Relaxed structures: P-3m1 Co2AlSi2(0001) on Fd-3m C(111)

3 cells of Co2AlSi2(0001) on 7 of C(111), with [01-10] along [2-31]; the film is strained by −1.0% and −1.0% in the plane and +0.7% along its normal. The learned potential PET-MAD placed the film on the substrate, for up to three pairs of terminations. DFT then relaxed up to 6 Å on each side of the interface, with the rest of the substrate held and the rest of the film rigid, and the same atoms of each slab alone.

The strained slab of P-3m1 Co2AlSi2(0001) alone (9 Al, 18 Co and 18 Si atoms), relaxed in r2SCAN+rVV10:
45
Lattice="-1.2582 6.5379 0 -5.0329 -4.3586 0 0 0 25.6" pbc="T T F"
Si -4.192 -2.908 6.646
Si -2.934 0.724 6.646
Si -1.675 4.356 6.646
Co -2.513 -1.456 7.399
Co -5.029 1.45 7.399
Co -1.254 2.176 7.399
Al -4.609 -0.73 8.111
Al -0.834 -0.003 8.111
Al -3.351 2.902 8.111
Co -4.189 -2.909 8.956
Co -2.931 0.723 8.956
Co -1.673 4.355 8.956
Si -2.513 -1.456 9.774
Si -5.029 1.45 9.774
Si -1.255 2.176 9.774
Si -4.193 -2.909 11.192
Si -2.935 0.723 11.193
Si -1.677 4.355 11.193
Co -2.514 -1.457 12.046
Co -5.031 1.449 12.046
Co -1.256 2.175 12.046
Al -4.612 -0.731 12.799
Al -0.837 -0.004 12.799
Al -3.353 2.901 12.799
Co -4.192 -2.91 13.553
Co -2.934 0.722 13.553
Co -1.676 4.355 13.553
Si -2.515 -1.455 14.39
Si -5.032 1.451 14.39
Si -1.257 2.177 14.39
Si -4.192 -2.907 15.824
Si -2.934 0.725 15.824
Si -1.676 4.357 15.824
Co -2.514 -1.455 16.621
Co -5.031 1.451 16.621
Co -1.256 2.177 16.621
Al -4.612 -0.728 17.494
Al -0.837 -0.001 17.494
Al -3.353 2.904 17.494
Co -4.191 -2.908 18.18
Co -2.933 0.725 18.18
Co -1.675 4.357 18.18
Si -2.514 -1.454 18.927
Si -5.031 1.451 18.927
Si -1.256 2.178 18.927
